Relaxed structures from a DFT study of these cases:
- Si on Ru's site in Ru2Si (Pnma)
- Ru vacancy in Ru2Si (Pnma)
- interstitial Si in Ru2Si (Pnma)
- Ru on Si's site in Ru2Si (Pnma)
- Si vacancy in Ru2Si (Pnma)
- interstitial Ru in Ru2Si (Pnma)

They can include metastable forms and reference structures, such as a clean host or a free molecule. Learned potentials proposed many of the starting structures, and made any amorphous part.

A periodic cell (Ru127Si64), relaxed in r2SCAN:
191
Lattice="0 0 -14.7835 -10.5343 -8.0128 -7.3918 -10.5343 8.0128 7.3918" pbc="T T T"
Si -11.601 -7.022 -19.199
Ru -12.299 -5.013 -17.991
Ru -7.101 -5.017 -17.986
Si -9.528 -5.021 -17.756
Ru -5.319 -3.005 -17.095
Ru -10.615 -7.025 -16.908
Ru -15.868 -3.005 -16.898
Ru -10.627 -3.005 -16.89
Ru -7.982 -3.005 -16.375
Ru -13.245 -3.005 -16.344
Si -12.119 -5.017 -15.495
Si -6.829 -5.021 -15.533
Si -17.363 -0.978 -15.479
Si -12.119 -0.993 -15.495
Si -6.829 -0.988 -15.533
Si -1.588 -0.994 -15.493
Ru -9.67 -5.021 -15.268
Ru -14.917 -0.989 -15.263
Ru -9.67 -0.989 -15.268
Ru -4.382 -1.02 -15.302
Ru -6.129 -3.005 -14.382
Ru -11.426 -7.04 -14.281
Ru -16.668 -3.005 -14.288
Ru -11.417 -3.005 -14.289
Si -14.22 -3.005 -14.06
Si -8.956 -3.005 -14.088
Ru -13.09 -5.01 -13.207
Ru -7.822 -5 -13.234
Ru -18.362 -0.999 -13.217
Ru -13.09 -0.999 -13.207
Ru -7.822 -1.01 -13.234
Ru -2.56 -1.011 -13.216
Ru -10.455 -5.006 -12.655
Ru -10.455 -1.003 -12.655
Ru -5.187 -1.017 -12.676
Ru -15.724 -0.988 -12.649
Si -6.34 -3.005 -11.866
Si -11.563 -6.998 -11.813
Si -16.847 -3.005 -11.807
Si -11.591 -3.005 -11.804
Si -16.863 1.015 -11.789
Si -11.563 0.988 -11.813
Si -6.302 0.993 -11.806
Ru -14.05 -3.005 -11.571
Ru -8.788 -3.005 -11.587
Ru -19.326 0.998 -11.581
Ru -14.027 1.033 -11.577
Ru -8.763 0.994 -11.57
Ru -3.523 0.992 -11.572
Ru -12.294 -5.008 -10.6
Ru -7.011 -5 -10.617
Ru -17.552 -0.999 -10.599
Ru -12.294 -1.001 -10.6
Ru -7.011 -1.01 -10.617
Ru -1.756 -1.011 -10.601
Ru -12.21 2.985 -10.581
Ru -6.996 2.996 -10.59
Si -9.464 -5.002 -10.362
Si -14.747 -0.983 -10.37
Si -9.464 -1.008 -10.362
Si -4.213 -1.008 -10.357
Si -9.448 3.002 -10.377
Si -4.221 2.997 -10.364
Si -14.596 3.083 -10.384
Ru -10.597 5.008 -9.569
Ru -10.592 -7.003 -9.515
Ru -15.873 -3.005 -9.52
Ru -10.613 -3.005 -9.521
Ru -5.348 -3.005 -9.528
Ru -15.862 1.046 -9.534
Ru -10.592 0.993 -9.515
Ru -5.333 0.979 -9.498
Ru -13.244 -3.005 -8.959
Ru -7.982 -3.005 -8.975
Ru -18.515 0.988 -8.962
Ru -13.235 1.001 -8.964
Ru -2.704 0.988 -8.952
Ru -13.241 5.008 -9.013
Ru -7.957 0.993 -8.948
Ru -7.959 5.008 -8.946
Si -12.112 -5.007 -8.112
Si -6.833 -5 -8.123
Si -17.378 -1.004 -8.113
Si -12.112 -1.002 -8.112
Si -6.833 -1.01 -8.123
Si -1.597 -1.017 -8.097
Si -12.123 2.997 -8.101
Si -6.829 2.981 -8.087
Ru -9.664 -5.01 -7.881
Ru -14.931 -0.989 -7.89
Ru -9.664 -0.999 -7.881
Ru -14.917 3.024 -7.911
Ru -9.662 3.005 -7.894
Ru -4.383 2.993 -7.871
Ru -9.662 7.011 -7.894
Ru -4.375 -1.015 -7.838
Ru -11.42 5.008 -6.96
Ru -11.414 -7.014 -6.904
Ru -16.68 -3.005 -6.903
Ru -11.417 -3.005 -6.899
Ru -6.148 -3.005 -6.925
Ru -16.68 1.006 -6.912
Ru -11.414 1.004 -6.904
Ru -6.123 0.952 -6.851
Si -14.232 -3.005 -6.681
Si -8.964 -3.005 -6.692
Si -19.499 0.995 -6.665
Si -14.228 1.019 -6.681
Si -8.965 1.007 -6.677
Si -3.673 0.986 -6.657
Si -14.201 5.008 -6.695
Si -8.968 5.008 -6.668
Ru -13.106 -5.013 -5.829
Ru -7.845 -4.993 -5.824
Ru -2.551 -1.067 -5.762
Ru -18.353 -0.996 -5.822
Ru -13.106 -0.997 -5.829
Ru -7.845 -1.017 -5.824
Ru -13.094 3.014 -5.824
Ru -7.828 3.002 -5.825
Ru -10.479 -5.017 -5.268
Ru -15.725 -0.994 -5.269
Ru -10.479 -0.992 -5.268
Ru -15.721 3.02 -5.284
Ru -10.461 3.018 -5.272
Ru -5.189 2.992 -5.257
Ru -10.461 6.998 -5.272
Ru -5.192 -1.092 -5.188
Si -6.516 -3.005 -4.473
Si -16.823 -3.005 -4.407
Si -11.605 -3.005 -4.409
Si -16.836 1.01 -4.414
Si -11.601 1.012 -4.416
Si -6.328 0.988 -4.397
Si -11.603 5.008 -4.447
Ru -14.056 -3.005 -4.182
Ru -8.884 -3.005 -4.188
Ru -19.297 1.009 -4.178
Ru -14.058 1.011 -4.18
Ru -8.792 1.005 -4.189
Ru -3.493 0.97 -4.186
Ru -14.05 5.008 -4.176
Ru -8.764 5.008 -4.182
Ru -17.53 -0.993 -3.198
Ru -12.299 -0.997 -3.207
Ru -7.101 -0.993 -3.202
Ru -1.676 -0.982 -3.189
Ru -12.29 3.014 -3.209
Ru -7.018 3.002 -3.207
Si -4.062 -1.079 -2.992
Si -14.755 -0.994 -2.972
Si -9.528 -0.988 -2.973
Si -14.747 3.011 -2.965
Si -9.478 3.008 -2.98
Si -4.213 2.986 -2.979
Si -9.478 7.008 -2.98
Ru -15.868 1.024 -2.107
Ru -10.615 1.016 -2.125
Ru -5.328 0.957 -2.142
Ru -10.611 5.008 -2.139
Ru -18.491 1.01 -1.557
Ru -13.239 1.015 -1.56
Ru -7.98 1.016 -1.57
Ru -2.7 1.002 -1.572
Ru -13.256 5.008 -1.551
Ru -7.976 5.008 -1.565
Si -12.131 3.02 -0.706
Si -6.844 3.007 -0.721
Ru -9.657 3.01 -0.488
Ru -4.397 2.992 -0.499
Ru -9.657 7.006 -0.488
Ru -14.909 3.019 -0.447
Ru -11.426 1.03 0.502
Ru -6.145 0.997 0.48
Ru -16.657 1.051 0.541
Ru -11.394 5.008 0.478
Si -19.499 0.996 0.715
Si -14.207 1.018 0.735
Si -8.965 1.008 0.727
Si -3.694 0.985 0.711
Si -8.96 5.008 0.739
Si -14.257 5.008 0.83
Ru -7.818 3 1.57
Ru -13.085 3.07 1.63
Ru -10.444 3.029 2.134
Ru -5.191 2.997 2.123
Ru -10.444 6.987 2.134
Ru -15.726 3.095 2.203
Si -11.781 5.008 2.924
Ru -8.722 5.008 3.215
Si -9.448 7.014 4.407

A periodic cell (Ru127Si65), relaxed in r2SCAN:
192
Lattice="0 0 -14.7835 -10.5343 -8.0128 -7.3918 -10.5343 8.0128 7.3918" pbc="T T T"
Si -11.598 -7.009 -19.22
Ru -7.044 -5.055 -17.97
Ru -12.283 -5.002 -18.008
Si -9.499 -4.997 -17.768
Ru -10.598 -7.012 -16.927
Ru -15.878 -2.988 -16.918
Ru -10.614 -2.995 -16.9
Ru -5.37 -3.019 -16.899
Ru -7.986 -2.992 -16.356
Ru -13.242 -2.998 -16.348
Si -12.096 -4.996 -15.515
Si -6.861 -5.001 -15.491
Si -17.384 -1.002 -15.521
Si -12.104 -1.002 -15.503
Si -6.88 -1.002 -15.507
Si -1.574 -1.002 -15.548
Ru -9.642 -5.003 -15.271
Ru -14.925 -1.002 -15.262
Ru -9.65 -1.002 -15.251
Ru -4.421 -1.002 -15.248
Ru -11.419 -7.005 -14.313
Ru -16.69 -2.999 -14.312
Ru -11.406 -3.002 -14.29
Ru -6.154 -3.002 -14.287
Si -14.233 -3.001 -14.051
Si -8.953 -3.005 -14.043
Ru -13.087 -4.989 -13.212
Ru -7.827 -5.003 -13.2
Ru -18.363 -1.002 -13.223
Ru -13.091 -1.002 -13.208
Ru -7.827 -1.002 -13.192
Ru -2.566 -1.002 -13.239
Ru -15.723 -1.002 -12.655
Ru -10.463 -5.017 -12.65
Ru -10.457 -1.002 -12.636
Ru -5.198 -1.002 -12.643
Si -11.678 -7.017 -11.84
Si -16.871 -2.979 -11.814
Si -11.582 -3.012 -11.798
Si -6.317 -3.007 -11.793
Si -16.871 0.976 -11.814
Si -11.582 1.009 -11.798
Si -6.317 1.004 -11.793
Ru -14.035 -2.995 -11.557
Ru -19.319 1.007 -11.588
Ru -14.035 0.992 -11.557
Ru -3.524 1.004 -11.59
Ru -8.771 -3.007 -11.541
Ru -8.771 1.004 -11.541
Ru -12.322 -5.024 -10.611
Ru -7.017 -5.011 -10.586
Ru -17.57 -1.002 -10.6
Ru -12.277 -1.002 -10.592
Ru -7.011 -1.002 -10.58
Ru -1.752 -1.002 -10.63
Ru -12.322 3.021 -10.611
Ru -7.017 3.007 -10.586
Si -9.469 -5.024 -10.366
Si -14.738 -1.002 -10.355
Si -4.2 -1.002 -10.368
Si -14.761 3.024 -10.378
Si -9.469 3.021 -10.366
Si -4.207 3.014 -10.373
Si -9.469 -1.002 -10.345
Ru -10.63 -7.026 -9.549
Ru -15.873 -3 -9.521
Ru -10.608 -3.03 -9.516
Ru -5.33 -3.019 -9.514
Ru -15.873 0.996 -9.521
Ru -10.608 1.027 -9.516
Ru -5.33 1.016 -9.514
Ru -10.63 5.023 -9.549
Ru -13.244 -3.001 -8.956
Ru -13.244 0.997 -8.956
Ru -2.684 1.013 -9.011
Ru -13.266 5.011 -8.993
Ru -7.977 4.993 -8.96
Ru -7.941 -2.995 -8.907
Ru -18.509 0.989 -8.95
Ru -7.941 0.992 -8.907
Si -1.553 -1.002 -8.155
Si -12.113 -5.008 -8.127
Si -6.817 -4.969 -8.08
Si -17.366 -1.002 -8.111
Si -12.113 -1.002 -8.107
Si -6.816 -1.002 -8.094
Si -12.113 3.005 -8.127
Si -6.817 2.966 -8.08
Ru -9.663 -5.017 -7.887
Ru -14.92 -1.002 -7.87
Ru -9.674 -1.002 -7.891
Ru -4.366 -1.002 -7.915
Ru -14.935 2.997 -7.882
Ru -9.663 3.014 -7.887
Ru -4.388 3.021 -7.891
Ru -9.655 7.011 -7.892
Ru -11.43 -7.015 -6.937
Ru -16.684 -3.007 -6.905
Ru -11.421 -3.006 -6.903
Ru -16.684 1.003 -6.905
Ru -11.421 1.003 -6.903
Ru -11.43 5.012 -6.937
Ru -6.012 -2.965 -6.765
Ru -6.012 0.962 -6.765
Si -3.563 1.047 -6.773
Si -14.23 -3.001 -6.665
Si -8.983 -3.002 -6.663
Si -19.498 1.007 -6.663
Si -14.23 0.998 -6.665
Si -8.983 0.999 -6.663
Si -14.22 5.003 -6.698
Si -8.971 5.01 -6.674
Ru -2.579 -1.002 -5.87
Ru -13.1 -5.009 -5.836
Ru -7.828 -5.001 -5.827
Ru -18.368 -1.002 -5.825
Ru -13.088 -1.002 -5.817
Ru -7.794 -1.002 -5.832
Ru -13.1 3.006 -5.836
Ru -7.828 2.997 -5.827
Si -5.128 -1.002 -5.488
Ru -10.463 -5.011 -5.279
Ru -15.73 -1.002 -5.258
Ru -10.436 -1.002 -5.255
Ru -15.731 3.002 -5.264
Ru -10.463 3.008 -5.279
Ru -5.19 3.078 -5.264
Ru -10.464 7.011 -5.286
Si -6.379 -3.101 -4.366
Si -16.863 -3.005 -4.417
Si -11.579 -3.001 -4.417
Si -16.863 1.001 -4.417
Si -11.579 0.998 -4.417
Si -6.379 1.097 -4.366
Si -11.598 5.006 -4.437
Ru -3.662 0.932 -4.274
Ru -14.038 -3.004 -4.183
Ru -8.792 -3.001 -4.185
Ru -19.309 0.998 -4.188
Ru -14.038 1.001 -4.183
Ru -8.792 0.998 -4.185
Ru -14.058 5.006 -4.198
Ru -8.784 5.003 -4.196
Ru -6.925 -1.002 -3.284
Ru -17.573 -1.002 -3.209
Ru -12.282 -1.002 -3.213
Ru -1.822 -1.002 -3.25
Ru -12.283 2.999 -3.224
Ru -7.044 3.051 -3.187
Si -14.73 -1.002 -2.974
Si -14.742 2.996 -2.982
Si -9.499 2.994 -2.985
Si -4.227 2.985 -2.986
Si -9.482 7.011 -2.992
Si -9.393 -1.002 -2.944
Si -4.24 -1.002 -2.88
Ru -15.878 0.984 -2.134
Ru -10.614 0.992 -2.116
Ru -5.37 1.016 -2.116
Ru -10.598 5.009 -2.144
Ru -18.511 1.016 -1.568
Ru -13.242 0.995 -1.565
Ru -7.986 0.989 -1.572
Ru -2.732 0.999 -1.601
Ru -13.218 4.997 -1.619
Ru -7.974 5.02 -1.558
Si -12.096 2.993 -0.732
Si -6.861 2.998 -0.707
Ru -14.922 2.989 -0.499
Ru -9.642 3 -0.488
Ru -4.401 3.013 -0.49
Ru -9.655 7.011 -0.486
Ru -16.69 0.996 0.471
Ru -11.406 0.999 0.494
Ru -6.154 0.999 0.496
Ru -11.419 5.002 0.47
Si -14.097 4.963 0.618
Si -19.505 1 0.717
Si -14.233 0.997 0.733
Si -8.953 1.001 0.741
Si -3.686 1.007 0.694
Si -8.964 5.003 0.729
Ru -13.087 2.986 1.571
Ru -7.827 3 1.584
Ru -15.724 2.932 2.128
Ru -10.463 3.014 2.134
Ru -5.197 3.008 2.128
Ru -10.484 7.011 2.116
Si -11.678 5.014 2.944
Ru -14.196 5.077 3.118
Ru -8.775 5.012 3.204
Si -9.49 7.011 4.397

A periodic cell (Ru127Si65), relaxed in r2SCAN:
192
Lattice="0 0 -14.7835 -10.5343 -8.0128 -7.3918 -10.5343 8.0128 7.3918" pbc="T T T"
Si -11.611 -7.015 -19.212
Ru -12.293 -5.011 -17.993
Ru -7.094 -5.021 -17.98
Si -9.53 -5.023 -17.759
Ru -5.231 -3.005 -17.25
Ru -10.618 -7.025 -16.918
Ru -15.856 -3.005 -16.901
Ru -10.616 -3.005 -16.881
Ru -7.956 -3.005 -16.389
Ru -13.238 -3.005 -16.344
Si -12.115 -5.009 -15.5
Si -6.857 -5.023 -15.509
Si -17.355 -0.97 -15.477
Si -12.115 -1.001 -15.5
Si -6.857 -0.987 -15.509
Si -1.555 -1.002 -15.522
Ru -9.66 -5.018 -15.267
Ru -14.913 -0.989 -15.262
Ru -9.66 -0.991 -15.267
Ru -4.421 -1.029 -15.298
Ru -6.162 -3.005 -14.353
Ru -11.428 -7.029 -14.303
Ru -16.667 -3.005 -14.294
Ru -11.404 -3.005 -14.281
Si -14.221 -3.005 -14.062
Si -8.944 -3.005 -14.091
Ru -13.089 -5.005 -13.212
Ru -7.829 -5.007 -13.217
Ru -18.358 -0.996 -13.214
Ru -13.089 -1.005 -13.212
Ru -7.829 -1.003 -13.217
Ru -2.565 -1.013 -13.232
Ru -10.462 -5.024 -12.652
Ru -15.727 -1.001 -12.652
Ru -10.462 -0.986 -12.652
Ru -5.195 -1.007 -12.663
Si -6.351 -3.005 -11.869
Si -11.607 -7.019 -11.809
Si -16.856 -3.005 -11.811
Si -11.584 -3.005 -11.802
Si -16.854 1.011 -11.787
Si -11.607 1.01 -11.809
Si -6.301 1.002 -11.793
Ru -14.038 -3.005 -11.574
Ru -8.799 -3.005 -11.586
Ru -19.311 1.003 -11.58
Ru -14.053 1.006 -11.596
Ru -8.752 0.997 -11.562
Ru -3.528 0.992 -11.577
Ru -12.292 -5.016 -10.597
Ru -7.014 -4.999 -10.608
Ru -17.562 -1.006 -10.603
Ru -12.292 -0.994 -10.597
Ru -7.014 -1.011 -10.608
Ru -1.758 -1.006 -10.615
Ru -6.998 3.005 -10.588
Ru -12.262 3.054 -10.617
Si -9.473 -5.01 -10.365
Si -14.745 -0.997 -10.37
Si -9.473 -1 -10.365
Si -4.211 -1.006 -10.357
Si -9.443 3.009 -10.37
Si -4.214 2.999 -10.366
Si -14.673 2.898 -10.295
Ru -10.601 -7.029 -9.528
Ru -15.873 -3.005 -9.521
Ru -10.615 -3.005 -9.521
Ru -5.349 -3.005 -9.538
Ru -15.899 0.98 -9.503
Ru -10.601 1.02 -9.528
Ru -5.337 0.992 -9.501
Ru -10.58 5.008 -9.489
Ru -13.246 -3.005 -8.962
Ru -7.982 -3.005 -8.976
Ru -18.522 0.989 -8.96
Ru -13.24 1.019 -8.973
Ru -2.704 0.991 -8.964
Ru -7.957 0.996 -8.944
Ru -13.23 5.008 -8.945
Ru -7.946 5.008 -8.939
Si -12.123 -5.007 -8.111
Si -6.849 -5.001 -8.112
Si -17.377 -1.007 -8.115
Si -12.123 -1.002 -8.111
Si -6.849 -1.009 -8.112
Si -1.574 -1.017 -8.121
Si -12.089 3.005 -8.13
Si -6.821 2.974 -8.085
Ru -9.673 -5.016 -7.891
Ru -14.919 -0.996 -7.878
Ru -9.673 -0.993 -7.891
Ru -4.394 -1.001 -7.861
Ru -14.955 3.032 -7.906
Ru -9.643 2.998 -7.878
Ru -4.379 2.993 -7.871
Ru -9.643 7.018 -7.878
Ru -11.419 -7.018 -6.917
Ru -16.676 -3.005 -6.907
Ru -11.423 -3.005 -6.898
Ru -6.135 -3.005 -6.933
Ru -16.686 0.999 -6.903
Ru -11.419 1.009 -6.917
Ru -11.4 5.008 -6.913
Ru -6.109 0.947 -6.842
Si -14.222 -3.005 -6.671
Si -8.976 -3.005 -6.706
Si -19.497 0.996 -6.659
Si -14.228 1.028 -6.694
Si -8.97 0.996 -6.667
Si -3.656 0.982 -6.671
Si -14.249 5.008 -6.672
Si -8.955 5.008 -6.67
Ru -13.103 -5.022 -5.826
Ru -7.843 -4.983 -5.825
Ru -2.571 -1.084 -5.802
Ru -18.349 -0.998 -5.822
Ru -13.103 -0.988 -5.826
Ru -7.843 -1.026 -5.825
Ru -13.1 3.016 -5.841
Ru -7.823 2.999 -5.823
Ru -10.477 -5.024 -5.275
Ru -15.722 -0.999 -5.267
Ru -10.477 -0.985 -5.275
Ru -15.729 3.011 -5.271
Ru -10.464 3.005 -5.272
Ru -5.192 3.004 -5.26
Ru -10.464 7.011 -5.272
Ru -5.189 -1.105 -5.166
Si -6.573 -3.005 -4.521
Si -16.82 -3.005 -4.408
Si -11.592 -3.005 -4.405
Si -16.835 1.001 -4.402
Si -11.611 1.006 -4.428
Si -6.319 0.992 -4.395
Si -11.6 5.008 -4.431
Ru -14.043 -3.005 -4.183
Ru -8.905 -3.005 -4.195
Ru -19.286 1.006 -4.17
Ru -14.063 1.011 -4.186
Ru -8.777 1 -4.188
Ru -3.519 0.997 -4.204
Ru -14.054 5.008 -4.189
Ru -8.775 5.008 -4.192
Ru -1.727 -1.051 -3.225
Ru -17.533 -1.002 -3.196
Ru -12.293 -0.999 -3.209
Ru -7.094 -0.989 -3.196
Ru -12.292 3.009 -3.223
Ru -7.027 3.009 -3.212
Si -14.748 -0.996 -2.974
Si -9.53 -0.987 -2.975
Si -14.745 3.009 -2.965
Si -9.481 3.004 -2.99
Si -4.211 3.001 -2.978
Si -9.481 7.012 -2.99
Si -4.139 -0.895 -2.904
Ru -15.871 1.012 -2.109
Ru -10.618 1.015 -2.135
Ru -5.364 1.023 -2.111
Ru -10.603 5.008 -2.139
Ru -18.491 1.008 -1.552
Ru -13.239 1.012 -1.572
Ru -7.988 1.014 -1.568
Ru -2.705 0.985 -1.581
Ru -13.241 5.008 -1.593
Ru -7.97 5.008 -1.574
Si -12.108 3.02 -0.729
Si -6.843 3.011 -0.723
Ru -14.928 3.005 -0.469
Ru -9.646 3.008 -0.496
Ru -4.385 2.999 -0.486
Ru -9.646 7.008 -0.496
Ru -11.428 1.02 0.481
Ru -6.152 1.004 0.489
Ru -16.644 1.056 0.55
Ru -11.402 5.008 0.472
Si -19.504 1.007 0.724
Si -14.19 1.021 0.721
Si -8.962 1.007 0.733
Si -3.694 0.975 0.698
Si -14.227 5.008 0.668
Si -8.947 5.008 0.721
Ru -7.815 3.001 1.569
Ru -13.105 3.087 1.59
Ru -10.437 2.973 2.107
Ru -5.188 3.002 2.125
Ru -10.437 7.043 2.107
Ru -15.724 3.108 2.226
Si -11.306 5.008 2.975
Ru -8.75 5.008 3.216
Si -13.793 5.008 3.284
Si -9.443 7.007 4.414

A periodic cell (Ru129Si63), relaxed in r2SCAN:
192
Lattice="0 0 -14.7835 -10.5343 -8.0128 -7.3918 -10.5343 8.0128 7.3918" pbc="T T T"
Si -11.592 -7.01 -19.204
Ru -12.289 -5.006 -17.997
Ru -7.017 -5.007 -17.998
Si -9.472 -5.005 -17.757
Ru -10.605 -7.007 -16.92
Ru -15.884 -3.005 -16.919
Ru -10.613 -3.005 -16.915
Ru -5.359 -3.005 -16.884
Ru -13.251 -3.005 -16.358
Ru -7.987 -3.005 -16.344
Si -12.118 -5.003 -15.512
Si -6.838 -4.999 -15.505
Si -17.376 -0.998 -15.513
Si -12.118 -1.007 -15.512
Si -6.838 -1.011 -15.505
Si -1.6 -1 -15.497
Ru -9.667 -5.009 -15.267
Ru -14.922 -1.005 -15.269
Ru -9.667 -1 -15.267
Ru -4.388 -1.001 -15.261
Ru -11.422 -7.01 -14.302
Ru -16.685 -3.005 -14.302
Ru -11.42 -3.005 -14.308
Ru -6.166 -3.005 -14.268
Si -14.228 -3.005 -14.06
Si -8.964 -3.005 -14.055
Ru -13.089 -5.001 -13.215
Ru -7.83 -5.013 -13.213
Ru -18.36 -0.995 -13.225
Ru -13.089 -1.009 -13.215
Ru -7.83 -0.997 -13.213
Ru -2.563 -1.007 -13.208
Ru -10.454 -4.991 -12.657
Ru -15.728 -1.005 -12.658
Ru -10.454 -1.019 -12.657
Ru -5.197 -0.994 -12.646
Si -11.579 -6.969 -11.811
Si -16.845 -3.005 -11.806
Si -11.594 -3.005 -11.81
Si -6.313 -3.005 -11.789
Si -16.856 1.003 -11.81
Si -11.579 0.959 -11.811
Si -6.329 1.009 -11.801
Ru -14.049 -3.005 -11.57
Ru -8.769 -3.005 -11.566
Ru -19.31 1.006 -11.582
Ru -14.031 1.01 -11.599
Ru -8.787 1 -11.562
Ru -3.512 1.002 -11.572
Ru -12.296 -4.999 -10.595
Ru -7.022 -5.008 -10.599
Ru -17.555 -0.997 -10.607
Ru -12.296 -1.01 -10.595
Ru -7.022 -1.002 -10.599
Ru -1.755 -1.001 -10.607
Ru -12.285 2.955 -10.611
Ru -7.052 3.01 -10.6
Si -9.475 -5.007 -10.358
Si -14.741 -0.993 -10.371
Si -9.475 -1.003 -10.358
Si -4.211 -0.998 -10.352
Si -9.517 3.027 -10.38
Si -4.208 3.007 -10.365
Si -14.769 2.982 -10.346
Ru -10.612 -7.013 -9.514
Ru -15.873 -3.005 -9.52
Ru -10.608 -3.005 -9.52
Ru -5.338 -3.005 -9.503
Ru -15.872 0.99 -9.517
Ru -10.612 1.004 -9.514
Ru -5.341 1.006 -9.516
Ru -10.652 5.008 -9.49
Ru -13.245 -3.005 -8.951
Ru -7.971 -3.005 -8.953
Ru -18.504 1.019 -8.971
Ru -7.976 0.993 -8.96
Ru -2.703 1.001 -8.961
Ru -7.988 5.008 -8.957
Ru -13.246 0.98 -8.94
Ru -13.273 5.008 -8.924
Si -12.102 -5.003 -8.107
Si -6.805 -5.007 -8.12
Si -17.388 -0.999 -8.122
Si -12.102 -1.007 -8.107
Si -6.805 -1.003 -8.12
Si -1.554 -0.998 -8.131
Si -12.134 3.003 -8.105
Si -6.842 3.001 -8.121
Ru -9.656 -5.006 -7.875
Ru -14.937 -1.009 -7.869
Ru -9.656 -1.004 -7.875
Ru -4.347 -0.992 -7.855
Ru -14.922 3.005 -7.87
Ru -9.662 3.003 -7.885
Ru -4.387 3.008 -7.877
Ru -9.662 7.012 -7.885
Ru -11.413 -7.013 -6.902
Ru -16.698 -3.005 -6.908
Ru -11.41 -3.005 -6.904
Ru -6.14 -3.005 -6.898
Ru -16.687 1.003 -6.906
Ru -11.413 1.004 -6.902
Ru -6.14 1 -6.903
Ru -11.408 5.008 -6.915
Si -14.237 -3.005 -6.663
Si -8.955 -3.005 -6.667
Si -19.483 1.008 -6.684
Si -14.236 1 -6.659
Si -8.959 0.998 -6.675
Si -3.687 1.011 -6.67
Si -8.954 5.008 -6.676
Si -14.258 5.008 -6.638
Ru -13.096 -5.007 -5.825
Ru -7.817 -5.008 -5.83
Ru -2.488 -1.109 -5.763
Ru -18.354 -0.986 -5.828
Ru -13.096 -1.002 -5.825
Ru -7.817 -1.002 -5.83
Ru -13.097 3.01 -5.817
Ru -7.826 2.998 -5.833
Ru -10.457 -5.007 -5.264
Ru -15.732 -1.005 -5.259
Ru -10.457 -1.003 -5.264
Ru -5.18 -1.003 -5.258
Ru -15.732 2.998 -5.254
Ru -10.461 3.008 -5.272
Ru -5.193 3.008 -5.266
Ru -10.461 7.008 -5.272
Si -16.885 -3.005 -4.42
Si -11.593 -3.005 -4.422
Si -6.326 -3.005 -4.412
Si -16.863 0.994 -4.409
Si -11.592 1.001 -4.421
Si -6.322 1 -4.418
Si -11.619 5.008 -4.443
Ru -14.045 -3.005 -4.184
Ru -8.773 -3.005 -4.182
Ru -19.322 1.003 -4.17
Ru -14.046 1.001 -4.181
Ru -8.776 0.997 -4.19
Ru -3.497 0.993 -4.207
Ru -14.06 5.008 -4.168
Ru -8.752 5.008 -4.205
Ru -17.587 -1.007 -3.209
Ru -12.289 -1.003 -3.214
Ru -7.017 -1.003 -3.214
Ru -1.751 -0.952 -3.219
Ru -12.29 3.004 -3.215
Ru -7.021 3.001 -3.216
Si -14.743 -1.004 -2.974
Si -9.472 -1.005 -2.974
Si -4.234 -0.979 -2.954
Si -14.746 3.001 -2.96
Si -9.474 2.999 -2.997
Si -4.207 2.996 -2.979
Si -9.474 7.017 -2.997
Ru -10.599 5.008 -2.189
Ru -15.875 0.997 -2.125
Ru -10.605 0.997 -2.136
Ru -5.338 1.013 -2.125
Ru -18.51 1.01 -1.568
Ru -13.237 1.002 -1.57
Ru -7.97 0.984 -1.579
Ru -13.229 5.008 -1.568
Ru -7.976 5.008 -1.586
Ru -2.712 1.024 -1.548
Si -12.088 3.001 -0.739
Si -6.853 3.002 -0.73
Ru -14.881 2.995 -0.463
Ru -9.627 2.997 -0.52
Ru -4.402 3.012 -0.478
Ru -9.627 7.019 -0.52
Ru -11.36 5.008 0.425
Ru -16.674 1.003 0.489
Ru -11.422 1.001 0.481
Ru -6.153 1.001 0.486
Si -19.493 1.005 0.716
Si -14.221 0.992 0.722
Si -8.949 0.995 0.708
Si -3.702 1.003 0.733
Si -14.24 5.008 0.727
Si -8.925 5.008 0.717
Ru -7.82 2.989 1.564
Ru -13.022 3.113 1.629
Ru -10.429 2.934 2.089
Ru -15.714 3.006 2.134
Ru -5.197 3.008 2.133
Ru -10.429 7.082 2.089
Ru -11.669 5.008 2.873
Ru -8.823 5.008 3.207
Ru -14.121 5.008 3.253
Si -9.517 6.989 4.404
